Relaxed structures from a DFT study of an adlayer of atomic P on Rh(211)

They can include metastable forms and reference structures, such as a clean host or a free molecule. Learned potentials proposed many of the starting structures, and made any amorphous part.

A slab (PRh72), relaxed in rev-vdW-DF2 with the first 36 atoms held:
73
Lattice="10.4379 0 0 -2.0876 10.227 0 0 0 25" pbc="T T F"
Rh 9.394 0.852 6
Rh 7.307 2.557 6
Rh 5.219 4.261 6
Rh 3.131 5.966 6
Rh 1.044 7.67 6
Rh -1.044 9.375 6
Rh 3.479 0 6.778
Rh 1.392 1.704 6.778
Rh -0.696 3.409 6.778
Rh 7.654 5.114 6.778
Rh 5.567 6.818 6.778
Rh 3.479 8.523 6.778
Rh 5.915 0.852 7.556
Rh 3.827 2.557 7.556
Rh 1.74 4.261 7.556
Rh -0.348 5.966 7.556
Rh 8.002 7.67 7.556
Rh 5.915 9.375 7.556
Rh 0 0 8.334
Rh 8.35 1.704 8.334
Rh 6.263 3.409 8.334
Rh 4.175 5.114 8.334
Rh 2.088 6.818 8.334
Rh 0 8.523 8.334
Rh 2.436 0.852 9.112
Rh 0.348 2.557 9.112
Rh 8.698 4.261 9.112
Rh 6.611 5.966 9.112
Rh 4.523 7.67 9.112
Rh 2.436 9.375 9.112
Rh 6.959 0 9.89
Rh 4.871 1.704 9.89
Rh 2.783 3.409 9.89
Rh 0.696 5.114 9.89
Rh -1.392 6.818 9.89
Rh 6.959 8.523 9.89
Rh 9.371 0.846 10.63
Rh 1.042 7.647 10.63
Rh -1.054 9.362 10.64
Rh 7.29 2.545 10.654
Rh 5.207 4.246 10.655
Rh 3.123 5.948 10.654
Rh 1.372 1.675 11.41
Rh 9.723 3.388 11.395
Rh 7.633 5.09 11.404
Rh 5.548 6.793 11.404
Rh 3.462 8.499 11.395
Rh 1.367 10.202 11.41
Rh 5.913 0.853 12.18
Rh 3.812 2.538 12.189
Rh 1.741 4.26 12.18
Rh -0.351 5.969 12.184
Rh 7.995 7.661 12.173
Rh 5.919 9.372 12.184
Rh 10.417 0.042 13.015
Rh 8.345 1.71 13.028
Rh 6.26 3.41 13.045
Rh 4.177 5.111 13.045
Rh 2.094 6.814 13.028
Rh 0.045 8.511 13.015
Rh 0.336 2.585 13.703
Rh 8.685 4.244 13.694
Rh 6.611 5.966 13.71
Rh 4.509 7.654 13.694
Rh 2.466 9.369 13.703
Rh 2.411 0.822 13.808
Rh 4.844 1.659 14.42
Rh 2.744 3.374 14.42
Rh 0.659 5.08 14.419
Rh 4.846 10.184 14.419
Rh -1.389 6.804 14.46
Rh 6.944 8.522 14.46
P -1.218 9.162 14.841

A slab (PRh72), relaxed in rev-vdW-DF2 with the first 36 atoms held:
73
Lattice="10.4379 0 0 -2.0876 10.227 0 0 0 25" pbc="T T F"
Rh 9.394 0.852 6
Rh 7.307 2.557 6
Rh 5.219 4.261 6
Rh 3.131 5.966 6
Rh 1.044 7.67 6
Rh -1.044 9.375 6
Rh 3.479 0 6.778
Rh 1.392 1.704 6.778
Rh -0.696 3.409 6.778
Rh 7.654 5.114 6.778
Rh 5.567 6.818 6.778
Rh 3.479 8.523 6.778
Rh 5.915 0.852 7.556
Rh 3.827 2.557 7.556
Rh 1.74 4.261 7.556
Rh -0.348 5.966 7.556
Rh 8.002 7.67 7.556
Rh 5.915 9.375 7.556
Rh 0 0 8.334
Rh 8.35 1.704 8.334
Rh 6.263 3.409 8.334
Rh 4.175 5.114 8.334
Rh 2.088 6.818 8.334
Rh 0 8.523 8.334
Rh 2.436 0.852 9.112
Rh 0.348 2.557 9.112
Rh 8.698 4.261 9.112
Rh 6.611 5.966 9.112
Rh 4.523 7.67 9.112
Rh 2.436 9.375 9.112
Rh 6.959 0 9.89
Rh 4.871 1.704 9.89
Rh 2.783 3.409 9.89
Rh 0.696 5.114 9.89
Rh -1.392 6.818 9.89
Rh 6.959 8.523 9.89
Rh 9.391 0.845 10.65
Rh 7.298 2.541 10.652
Rh 5.216 4.248 10.652
Rh 3.119 5.96 10.652
Rh 1.03 7.659 10.652
Rh -1.05 9.37 10.65
Rh 1.372 1.681 11.395
Rh 9.72 3.388 11.4
Rh 7.625 5.091 11.408
Rh 5.555 6.803 11.395
Rh 3.464 8.489 11.408
Rh 1.375 10.201 11.4
Rh 5.914 0.845 12.173
Rh 3.821 2.551 12.181
Rh 1.735 4.253 12.181
Rh -0.356 5.964 12.174
Rh 7.992 7.672 12.18
Rh 5.919 9.365 12.18
Rh 8.356 1.698 13.04
Rh 6.281 3.379 13.026
Rh 4.144 5.075 13.003
Rh 2.055 6.829 13.027
Rh -0.008 8.526 13.04
Rh 8.348 10.225 13.043
Rh 2.424 0.849 13.7
Rh 0.347 2.544 13.7
Rh 8.699 4.247 13.704
Rh 2.422 9.372 13.704
Rh 6.647 5.941 13.797
Rh 4.491 7.7 13.796
Rh 4.839 1.667 14.415
Rh 2.751 3.37 14.446
Rh 0.666 5.074 14.415
Rh 9.036 6.78 14.418
Rh 6.96 8.525 14.43
Rh 4.836 10.21 14.418
P 4.747 5.814 15.044

A slab (P4Rh72), relaxed in rev-vdW-DF2 with the first 36 atoms held:
76
Lattice="10.4379 0 0 -2.0876 10.227 0 0 0 25" pbc="T T F"
Rh 9.394 0.852 6
Rh 7.307 2.557 6
Rh 5.219 4.261 6
Rh 3.131 5.966 6
Rh 1.044 7.67 6
Rh -1.044 9.375 6
Rh 3.479 0 6.778
Rh 1.392 1.704 6.778
Rh -0.696 3.409 6.778
Rh 7.654 5.114 6.778
Rh 5.567 6.818 6.778
Rh 3.479 8.523 6.778
Rh 5.915 0.852 7.556
Rh 3.827 2.557 7.556
Rh 1.74 4.261 7.556
Rh -0.348 5.966 7.556
Rh 8.002 7.67 7.556
Rh 5.915 9.375 7.556
Rh 0 0 8.334
Rh 8.35 1.704 8.334
Rh 6.263 3.409 8.334
Rh 4.175 5.114 8.334
Rh 2.088 6.818 8.334
Rh 0 8.523 8.334
Rh 2.436 0.852 9.112
Rh 0.348 2.557 9.112
Rh 8.698 4.261 9.112
Rh 6.611 5.966 9.112
Rh 4.523 7.67 9.112
Rh 2.436 9.375 9.112
Rh 6.959 0 9.89
Rh 4.871 1.704 9.89
Rh 2.783 3.409 9.89
Rh 0.696 5.114 9.89
Rh -1.392 6.818 9.89
Rh 6.959 8.523 9.89
Rh 9.381 0.836 10.61
Rh 7.298 2.543 10.634
Rh 5.201 4.245 10.604
Rh 3.124 5.956 10.634
Rh 1.032 7.649 10.604
Rh -1.055 9.364 10.634
Rh 1.379 1.685 11.422
Rh 9.725 3.393 11.422
Rh 7.637 5.09 11.421
Rh 5.546 6.807 11.444
Rh 3.473 8.5 11.444
Rh 1.372 10.205 11.421
Rh 5.908 0.835 12.17
Rh 3.822 2.545 12.203
Rh 1.737 4.258 12.176
Rh -0.359 5.959 12.203
Rh 7.987 7.66 12.17
Rh 5.917 9.377 12.202
Rh 10.42 0.037 12.999
Rh 8.391 1.694 12.999
Rh 6.248 3.44 12.98
Rh 4.22 5.108 12.999
Rh 2.073 6.86 12.999
Rh 0.033 8.514 12.98
Rh 0.38 2.596 13.738
Rh 6.665 5.98 13.735
Rh 2.439 9.431 13.735
Rh 2.393 0.804 13.833
Rh 8.66 4.21 13.833
Rh 4.442 7.57 14.005
Rh 6.951 0.07 14.538
Rh 4.866 1.737 14.468
Rh 2.791 3.405 14.469
Rh 0.69 5.12 14.469
Rh -1.358 6.819 14.468
Rh 7.029 8.529 14.538
P 2.953 5.748 14.841
P 7.162 2.435 14.854
P -1.134 9.209 14.854
P 5.244 8.554 15.889

A slab (P4Rh72), relaxed in rev-vdW-DF2 with the first 36 atoms held:
76
Lattice="10.4379 0 0 -2.0876 10.227 0 0 0 25" pbc="T T F"
Rh 9.394 0.852 6
Rh 7.307 2.557 6
Rh 5.219 4.261 6
Rh 3.131 5.966 6
Rh 1.044 7.67 6
Rh -1.044 9.375 6
Rh 3.479 0 6.778
Rh 1.392 1.704 6.778
Rh -0.696 3.409 6.778
Rh 7.654 5.114 6.778
Rh 5.567 6.818 6.778
Rh 3.479 8.523 6.778
Rh 5.915 0.852 7.556
Rh 3.827 2.557 7.556
Rh 1.74 4.261 7.556
Rh -0.348 5.966 7.556
Rh 8.002 7.67 7.556
Rh 5.915 9.375 7.556
Rh 0 0 8.334
Rh 8.35 1.704 8.334
Rh 6.263 3.409 8.334
Rh 4.175 5.114 8.334
Rh 2.088 6.818 8.334
Rh 0 8.523 8.334
Rh 2.436 0.852 9.112
Rh 0.348 2.557 9.112
Rh 8.698 4.261 9.112
Rh 6.611 5.966 9.112
Rh 4.523 7.67 9.112
Rh 2.436 9.375 9.112
Rh 6.959 0 9.89
Rh 4.871 1.704 9.89
Rh 2.783 3.409 9.89
Rh 0.696 5.114 9.89
Rh -1.392 6.818 9.89
Rh 6.959 8.523 9.89
Rh 9.384 0.84 10.605
Rh 7.296 2.543 10.633
Rh 5.203 4.238 10.603
Rh 3.126 5.959 10.632
Rh 1.024 7.65 10.603
Rh -1.055 9.361 10.633
Rh 1.388 1.684 11.425
Rh 9.722 3.401 11.425
Rh 7.636 5.085 11.423
Rh 5.553 6.806 11.417
Rh 3.471 8.506 11.417
Rh 1.367 10.203 11.423
Rh 5.909 0.85 12.177
Rh 3.808 2.552 12.214
Rh 1.738 4.259 12.176
Rh -0.349 5.945 12.214
Rh 8.001 7.664 12.177
Rh 5.911 9.37 12.195
Rh 10.425 0.026 12.997
Rh 8.378 1.697 12.997
Rh 6.247 3.45 12.996
Rh 4.214 5.112 12.983
Rh 2.078 6.855 12.983
Rh 0.043 8.516 12.996
Rh 0.318 2.52 13.741
Rh 6.642 6.014 13.737
Rh 2.476 9.415 13.737
Rh 2.417 0.797 13.815
Rh 8.648 4.232 13.814
Rh 4.485 7.623 13.839
Rh 4.882 1.712 14.475
Rh -1.386 6.831 14.475
Rh 6.955 8.534 14.465
Rh 4.884 10.225 14.465
Rh 2.855 3.428 14.579
Rh 0.7 5.187 14.579
P 3.057 5.875 14.816
P 7.142 2.366 14.851
P -1.197 9.176 14.851
P 0.909 3.243 15.742

A slab (P4Rh72), relaxed in rev-vdW-DF2 with the first 36 atoms held:
76
Lattice="10.4379 0 0 -2.0876 10.227 0 0 0 25" pbc="T T F"
Rh 9.394 0.852 6
Rh 7.307 2.557 6
Rh 5.219 4.261 6
Rh 3.131 5.966 6
Rh 1.044 7.67 6
Rh -1.044 9.375 6
Rh 3.479 0 6.778
Rh 1.392 1.704 6.778
Rh -0.696 3.409 6.778
Rh 7.654 5.114 6.778
Rh 5.567 6.818 6.778
Rh 3.479 8.523 6.778
Rh 5.915 0.852 7.556
Rh 3.827 2.557 7.556
Rh 1.74 4.261 7.556
Rh -0.348 5.966 7.556
Rh 8.002 7.67 7.556
Rh 5.915 9.375 7.556
Rh 0 0 8.334
Rh 8.35 1.704 8.334
Rh 6.263 3.409 8.334
Rh 4.175 5.114 8.334
Rh 2.088 6.818 8.334
Rh 0 8.523 8.334
Rh 2.436 0.852 9.112
Rh 0.348 2.557 9.112
Rh 8.698 4.261 9.112
Rh 6.611 5.966 9.112
Rh 4.523 7.67 9.112
Rh 2.436 9.375 9.112
Rh 6.959 0 9.89
Rh 4.871 1.704 9.89
Rh 2.783 3.409 9.89
Rh 0.696 5.114 9.89
Rh -1.392 6.818 9.89
Rh 6.959 8.523 9.89
Rh 9.377 0.831 10.584
Rh 7.299 2.541 10.616
Rh 5.205 4.25 10.616
Rh 3.114 5.944 10.584
Rh 1.036 7.654 10.616
Rh -1.058 9.364 10.616
Rh 1.377 1.681 11.421
Rh 9.722 3.39 11.421
Rh 7.634 5.089 11.448
Rh 5.553 6.794 11.421
Rh 3.459 8.504 11.421
Rh 1.371 10.202 11.448
Rh 5.892 0.84 12.203
Rh 3.82 2.532 12.203
Rh 1.743 4.265 12.19
Rh -0.371 5.954 12.203
Rh 7.995 7.645 12.203
Rh 5.918 9.378 12.19
Rh 10.424 0.041 12.96
Rh 8.393 1.698 12.96
Rh 6.285 3.437 13.007
Rh 4.161 5.155 12.96
Rh 2.131 6.812 12.96
Rh 0.022 8.55 13.008
Rh 0.364 2.577 13.714
Rh 4.54 7.691 13.714
Rh 2.402 0.847 13.857
Rh 8.7 4.227 13.858
Rh 6.577 5.961 13.857
Rh 2.437 9.341 13.857
Rh 6.979 -0.001 14.471
Rh 4.937 1.786 14.544
Rh 2.779 3.428 14.471
Rh 0.715 5.112 14.471
Rh -1.326 6.899 14.543
Rh 6.954 8.542 14.471
P 7.32 2.306 14.874
P 4.968 4.224 14.874
P 1.058 7.418 14.874
P -1.293 9.337 14.874

A slab (P4Rh72), relaxed in rev-vdW-DF2 with the first 36 atoms held:
76
Lattice="10.4379 0 0 -2.0876 10.227 0 0 0 25" pbc="T T F"
Rh 9.394 0.852 6
Rh 7.307 2.557 6
Rh 5.219 4.261 6
Rh 3.131 5.966 6
Rh 1.044 7.67 6
Rh -1.044 9.375 6
Rh 3.479 0 6.778
Rh 1.392 1.704 6.778
Rh -0.696 3.409 6.778
Rh 7.654 5.114 6.778
Rh 5.567 6.818 6.778
Rh 3.479 8.523 6.778
Rh 5.915 0.852 7.556
Rh 3.827 2.557 7.556
Rh 1.74 4.261 7.556
Rh -0.348 5.966 7.556
Rh 8.002 7.67 7.556
Rh 5.915 9.375 7.556
Rh 0 0 8.334
Rh 8.35 1.704 8.334
Rh 6.263 3.409 8.334
Rh 4.175 5.114 8.334
Rh 2.088 6.818 8.334
Rh 0 8.523 8.334
Rh 2.436 0.852 9.112
Rh 0.348 2.557 9.112
Rh 8.698 4.261 9.112
Rh 6.611 5.966 9.112
Rh 4.523 7.67 9.112
Rh 2.436 9.375 9.112
Rh 6.959 0 9.89
Rh 4.871 1.704 9.89
Rh 2.783 3.409 9.89
Rh 0.696 5.114 9.89
Rh -1.392 6.818 9.89
Rh 6.959 8.523 9.89
Rh 9.382 0.838 10.635
Rh 7.295 2.541 10.606
Rh 5.212 4.253 10.633
Rh 3.117 5.943 10.603
Rh 1.038 7.664 10.63
Rh -1.06 9.355 10.607
Rh 1.371 1.683 11.417
Rh 9.738 3.378 11.408
Rh 7.638 5.097 11.45
Rh 5.553 6.792 11.43
Rh 3.462 8.502 11.422
Rh 1.391 10.218 11.408
Rh 5.91 0.844 12.198
Rh 3.822 2.555 12.178
Rh 1.721 4.257 12.208
Rh -0.359 5.96 12.179
Rh 7.996 7.663 12.208
Rh 5.912 9.368 12.177
Rh 0.042 -0.001 13.001
Rh 8.337 1.751 13.004
Rh 6.279 3.388 12.987
Rh 4.164 5.158 12.989
Rh 2.122 6.813 12.977
Rh 0 8.581 12.97
Rh 2.464 0.886 13.731
Rh 4.556 7.709 13.741
Rh 0.311 2.523 13.796
Rh 8.716 4.257 13.806
Rh 2.392 9.321 13.834
Rh 6.523 5.882 14.021
Rh 6.946 0.013 14.465
Rh 4.873 1.684 14.471
Rh 2.771 3.422 14.471
Rh 0.753 5.133 14.496
Rh -1.374 6.867 14.517
Rh 6.947 8.557 14.479
P 9.229 0.66 14.85
P 5.008 4.032 14.834
P 0.919 7.513 14.824
P 7.988 5.269 15.678

A slab (P6Rh72), relaxed in rev-vdW-DF2 with the first 36 atoms held:
78
Lattice="10.4379 0 0 -2.0876 10.227 0 0 0 25" pbc="T T F"
Rh 9.394 0.852 6
Rh 7.307 2.557 6
Rh 5.219 4.261 6
Rh 3.131 5.966 6
Rh 1.044 7.67 6
Rh -1.044 9.375 6
Rh 3.479 0 6.778
Rh 1.392 1.704 6.778
Rh -0.696 3.409 6.778
Rh 7.654 5.114 6.778
Rh 5.567 6.818 6.778
Rh 3.479 8.523 6.778
Rh 5.915 0.852 7.556
Rh 3.827 2.557 7.556
Rh 1.74 4.261 7.556
Rh -0.348 5.966 7.556
Rh 8.002 7.67 7.556
Rh 5.915 9.375 7.556
Rh 0 0 8.334
Rh 8.35 1.704 8.334
Rh 6.263 3.409 8.334
Rh 4.175 5.114 8.334
Rh 2.088 6.818 8.334
Rh 0 8.523 8.334
Rh 2.436 0.852 9.112
Rh 0.348 2.557 9.112
Rh 8.698 4.261 9.112
Rh 6.611 5.966 9.112
Rh 4.523 7.67 9.112
Rh 2.436 9.375 9.112
Rh 6.959 0 9.89
Rh 4.871 1.704 9.89
Rh 2.783 3.409 9.89
Rh 0.696 5.114 9.89
Rh -1.392 6.818 9.89
Rh 6.959 8.523 9.89
Rh 9.381 0.836 10.608
Rh 7.3 2.548 10.638
Rh 5.206 4.245 10.608
Rh 3.124 5.957 10.638
Rh 1.031 7.654 10.608
Rh -1.051 9.366 10.638
Rh 1.388 1.689 11.439
Rh 9.728 3.402 11.439
Rh 7.651 5.098 11.439
Rh 5.553 6.811 11.439
Rh 3.475 8.507 11.439
Rh 1.378 10.22 11.439
Rh 5.898 0.831 12.169
Rh 3.826 2.555 12.205
Rh 1.722 4.24 12.169
Rh -0.349 5.964 12.205
Rh 7.985 7.649 12.169
Rh 5.914 9.373 12.205
Rh 10.418 0.037 12.992
Rh 8.391 1.692 12.992
Rh 6.243 3.446 12.992
Rh 4.216 5.102 12.992
Rh 2.068 6.855 12.992
Rh 0.041 8.511 12.992
Rh 0.37 2.583 13.727
Rh 6.633 5.993 13.727
Rh 2.457 9.402 13.727
Rh 2.354 0.752 14.016
Rh 8.617 4.162 14.015
Rh 4.442 7.571 14.015
Rh 6.967 0.048 14.538
Rh 4.917 1.722 14.538
Rh 2.792 3.457 14.538
Rh 0.742 5.131 14.538
Rh -1.384 6.866 14.538
Rh 7.004 8.54 14.538
P 7.172 2.393 14.863
P 2.997 5.801 14.863
P -1.178 9.21 14.863
P 3.152 1.73 15.917
P -1.024 5.138 15.916
P 5.239 8.547 15.916

A slab (P6Rh72), relaxed in rev-vdW-DF2 with the first 36 atoms held:
78
Lattice="10.4379 0 0 -2.0876 10.227 0 0 0 25" pbc="T T F"
Rh 9.394 0.852 6
Rh 7.307 2.557 6
Rh 5.219 4.261 6
Rh 3.131 5.966 6
Rh 1.044 7.67 6
Rh -1.044 9.375 6
Rh 3.479 0 6.778
Rh 1.392 1.704 6.778
Rh -0.696 3.409 6.778
Rh 7.654 5.114 6.778
Rh 5.567 6.818 6.778
Rh 3.479 8.523 6.778
Rh 5.915 0.852 7.556
Rh 3.827 2.557 7.556
Rh 1.74 4.261 7.556
Rh -0.348 5.966 7.556
Rh 8.002 7.67 7.556
Rh 5.915 9.375 7.556
Rh 0 0 8.334
Rh 8.35 1.704 8.334
Rh 6.263 3.409 8.334
Rh 4.175 5.114 8.334
Rh 2.088 6.818 8.334
Rh 0 8.523 8.334
Rh 2.436 0.852 9.112
Rh 0.348 2.557 9.112
Rh 8.698 4.261 9.112
Rh 6.611 5.966 9.112
Rh 4.523 7.67 9.112
Rh 2.436 9.375 9.112
Rh 6.959 0 9.89
Rh 4.871 1.704 9.89
Rh 2.783 3.409 9.89
Rh 0.696 5.114 9.89
Rh -1.392 6.818 9.89
Rh 6.959 8.523 9.89
Rh 9.381 0.844 10.61
Rh 7.301 2.547 10.638
Rh 5.202 4.244 10.604
Rh 3.126 5.963 10.636
Rh 1.031 7.652 10.609
Rh -1.049 9.368 10.637
Rh 1.385 1.693 11.441
Rh 9.716 3.415 11.43
Rh 7.645 5.094 11.437
Rh 5.563 6.826 11.424
Rh 3.478 8.509 11.443
Rh 1.38 10.214 11.426
Rh 5.911 0.84 12.174
Rh 3.821 2.546 12.212
Rh 1.728 4.25 12.18
Rh -0.344 5.959 12.207
Rh 7.99 7.651 12.168
Rh 5.918 9.375 12.203
Rh 10.41 0.007 12.979
Rh 8.404 1.695 13.007
Rh 6.248 3.452 12.987
Rh 4.233 5.133 12.964
Rh 2.07 6.859 12.999
Rh 0.044 8.514 12.981
Rh 6.632 5.991 13.721
Rh 2.439 9.435 13.737
Rh 0.362 2.537 13.786
Rh 2.377 0.753 14.019
Rh 8.626 4.163 13.999
Rh 4.44 7.581 14.012
Rh 6.955 0.047 14.54
Rh 4.9 1.723 14.486
Rh 2.855 3.424 14.528
Rh -1.375 6.86 14.528
Rh 7.001 8.534 14.544
Rh 0.755 5.135 14.565
P 3.023 5.779 14.837
P 7.134 2.392 14.856
P -1.169 9.182 14.857
P 1.481 2.073 15.684
P -1.037 5.136 15.909
P 5.237 8.548 15.92

A slab (P6Rh72), relaxed in rev-vdW-DF2 with the first 36 atoms held:
78
Lattice="10.4379 0 0 -2.0876 10.227 0 0 0 25" pbc="T T F"
Rh 9.394 0.852 6
Rh 7.307 2.557 6
Rh 5.219 4.261 6
Rh 3.131 5.966 6
Rh 1.044 7.67 6
Rh -1.044 9.375 6
Rh 3.479 0 6.778
Rh 1.392 1.704 6.778
Rh -0.696 3.409 6.778
Rh 7.654 5.114 6.778
Rh 5.567 6.818 6.778
Rh 3.479 8.523 6.778
Rh 5.915 0.852 7.556
Rh 3.827 2.557 7.556
Rh 1.74 4.261 7.556
Rh -0.348 5.966 7.556
Rh 8.002 7.67 7.556
Rh 5.915 9.375 7.556
Rh 0 0 8.334
Rh 8.35 1.704 8.334
Rh 6.263 3.409 8.334
Rh 4.175 5.114 8.334
Rh 2.088 6.818 8.334
Rh 0 8.523 8.334
Rh 2.436 0.852 9.112
Rh 0.348 2.557 9.112
Rh 8.698 4.261 9.112
Rh 6.611 5.966 9.112
Rh 4.523 7.67 9.112
Rh 2.436 9.375 9.112
Rh 6.959 0 9.89
Rh 4.871 1.704 9.89
Rh 2.783 3.409 9.89
Rh 0.696 5.114 9.89
Rh -1.392 6.818 9.89
Rh 6.959 8.523 9.89
Rh 9.382 0.845 10.607
Rh 7.299 2.547 10.635
Rh 5.203 4.241 10.599
Rh 3.124 5.961 10.638
Rh 1.03 7.649 10.611
Rh -1.051 9.366 10.632
Rh 1.392 1.691 11.425
Rh 9.721 3.418 11.43
Rh 7.643 5.091 11.438
Rh 5.561 6.82 11.428
Rh 3.474 8.503 11.443
Rh 1.379 10.214 11.422
Rh 5.915 0.837 12.173
Rh 3.814 2.548 12.212
Rh 1.73 4.256 12.185
Rh -0.343 5.958 12.216
Rh 7.989 7.649 12.164
Rh 5.918 9.37 12.201
Rh 10.419 0.014 12.973
Rh 8.381 1.689 12.996
Rh 6.241 3.453 12.987
Rh 4.226 5.133 12.962
Rh 2.057 6.844 13.027
Rh 0.049 8.521 12.975
Rh 0.328 2.501 13.729
Rh 6.642 6.002 13.728
Rh 2.449 9.429 13.734
Rh 2.398 0.792 13.878
Rh 8.609 4.177 14.007
Rh 4.453 7.588 14.011
Rh 6.958 0.048 14.545
Rh 4.886 1.713 14.479
Rh -1.352 6.886 14.526
Rh 7.031 8.546 14.542
Rh 2.928 3.421 14.578
Rh 0.745 5.061 14.679
P 3.053 5.805 14.827
P 7.129 2.393 14.855
P -1.125 9.252 14.86
P 1.093 2.93 15.753
P 9.273 5.186 15.934
P 5.27 8.549 15.916

A slab (P8Rh72), relaxed in rev-vdW-DF2 with the first 36 atoms held:
80
Lattice="10.4379 0 0 -2.0876 10.227 0 0 0 25" pbc="T T F"
Rh 9.394 0.852 6
Rh 7.307 2.557 6
Rh 5.219 4.261 6
Rh 3.131 5.966 6
Rh 1.044 7.67 6
Rh -1.044 9.375 6
Rh 3.479 0 6.778
Rh 1.392 1.704 6.778
Rh -0.696 3.409 6.778
Rh 7.654 5.114 6.778
Rh 5.567 6.818 6.778
Rh 3.479 8.523 6.778
Rh 5.915 0.852 7.556
Rh 3.827 2.557 7.556
Rh 1.74 4.261 7.556
Rh -0.348 5.966 7.556
Rh 8.002 7.67 7.556
Rh 5.915 9.375 7.556
Rh 0 0 8.334
Rh 8.35 1.704 8.334
Rh 6.263 3.409 8.334
Rh 4.175 5.114 8.334
Rh 2.088 6.818 8.334
Rh 0 8.523 8.334
Rh 2.436 0.852 9.112
Rh 0.348 2.557 9.112
Rh 8.698 4.261 9.112
Rh 6.611 5.966 9.112
Rh 4.523 7.67 9.112
Rh 2.436 9.375 9.112
Rh 6.959 0 9.89
Rh 4.871 1.704 9.89
Rh 2.783 3.409 9.89
Rh 0.696 5.114 9.89
Rh -1.392 6.818 9.89
Rh 6.959 8.523 9.89
Rh 9.381 0.836 10.584
Rh 7.306 2.544 10.62
Rh 5.207 4.258 10.62
Rh 3.119 5.95 10.584
Rh 1.043 7.657 10.62
Rh -1.056 9.372 10.62
Rh 3.481 0.001 11.445
Rh 1.388 1.702 11.433
Rh 9.741 3.405 11.433
Rh 7.656 5.115 11.445
Rh 5.563 6.816 11.433
Rh 3.478 8.519 11.433
Rh 5.895 0.834 12.213
Rh 3.814 2.533 12.213
Rh 1.746 4.268 12.186
Rh -0.368 5.948 12.213
Rh 7.989 7.647 12.213
Rh 5.921 9.382 12.186
Rh 10.413 0.04 12.954
Rh 8.395 1.688 12.954
Rh 6.287 3.438 12.951
Rh 4.15 5.153 12.954
Rh 2.132 6.801 12.954
Rh 0.024 8.551 12.951
Rh 0.336 2.542 13.772
Rh 4.511 7.656 13.772
Rh 2.373 0.782 14.013
Rh 8.642 4.186 14.011
Rh 6.547 5.896 14.013
Rh 2.38 9.297 14.014
Rh 6.984 0.039 14.555
Rh 4.976 1.834 14.628
Rh 2.816 3.442 14.555
Rh 0.722 5.152 14.555
Rh -1.286 6.946 14.629
Rh 6.991 8.555 14.555
P 7.324 2.314 14.868
P 4.977 4.23 14.869
P 1.061 7.427 14.869
P -1.285 9.343 14.868
P 3.764 0.348 15.782
P 0.953 3.297 15.811
P 7.938 5.46 15.782
P 5.127 8.411 15.811

A slab (P8Rh72), relaxed in rev-vdW-DF2 with the first 36 atoms held:
80
Lattice="10.4379 0 0 -2.0876 10.227 0 0 0 25" pbc="T T F"
Rh 9.394 0.852 6
Rh 7.307 2.557 6
Rh 5.219 4.261 6
Rh 3.131 5.966 6
Rh 1.044 7.67 6
Rh -1.044 9.375 6
Rh 3.479 0 6.778
Rh 1.392 1.704 6.778
Rh -0.696 3.409 6.778
Rh 7.654 5.114 6.778
Rh 5.567 6.818 6.778
Rh 3.479 8.523 6.778
Rh 5.915 0.852 7.556
Rh 3.827 2.557 7.556
Rh 1.74 4.261 7.556
Rh -0.348 5.966 7.556
Rh 8.002 7.67 7.556
Rh 5.915 9.375 7.556
Rh 0 0 8.334
Rh 8.35 1.704 8.334
Rh 6.263 3.409 8.334
Rh 4.175 5.114 8.334
Rh 2.088 6.818 8.334
Rh 0 8.523 8.334
Rh 2.436 0.852 9.112
Rh 0.348 2.557 9.112
Rh 8.698 4.261 9.112
Rh 6.611 5.966 9.112
Rh 4.523 7.67 9.112
Rh 2.436 9.375 9.112
Rh 6.959 0 9.89
Rh 4.871 1.704 9.89
Rh 2.783 3.409 9.89
Rh 0.696 5.114 9.89
Rh -1.392 6.818 9.89
Rh 6.959 8.523 9.89
Rh 9.391 0.837 10.598
Rh 7.312 2.538 10.616
Rh 5.204 4.243 10.607
Rh 3.112 5.968 10.616
Rh 1.03 7.664 10.598
Rh -1.043 9.376 10.634
Rh 3.472 0.002 11.447
Rh 1.395 1.697 11.447
Rh 9.723 3.419 11.432
Rh 7.656 5.109 11.433
Rh 5.562 6.818 11.433
Rh 3.493 8.506 11.432
Rh 5.914 0.846 12.183
Rh 1.734 4.26 12.183
Rh -0.353 5.964 12.204
Rh 7.981 7.643 12.174
Rh 5.914 9.369 12.204
Rh 3.812 2.538 12.253
Rh 6.298 3.438 12.939
Rh 4.196 5.154 12.939
Rh 10.43 0.01 12.977
Rh 8.415 1.674 12.966
Rh 2.045 6.875 12.966
Rh 0.011 8.517 12.977
Rh 0.383 2.544 13.76
Rh 6.588 5.938 13.844
Rh 2.416 9.406 13.76
Rh 8.65 4.151 14.01
Rh 4.425 7.601 14.01
Rh 2.368 0.77 14.227
Rh -1.395 6.856 14.534
Rh 6.996 8.527 14.534
Rh 6.983 0.027 14.578
Rh 0.718 5.143 14.578
Rh 5.014 1.849 14.679
Rh 2.896 3.578 14.679
P 7.355 2.312 14.881
P 5.202 4.24 14.869
P 2.882 5.964 14.881
P -1.209 9.173 14.864
P 4.055 0.097 15.735
P 1.371 2.288 15.735
P 9.368 5.159 15.939
P 5.269 8.506 15.939
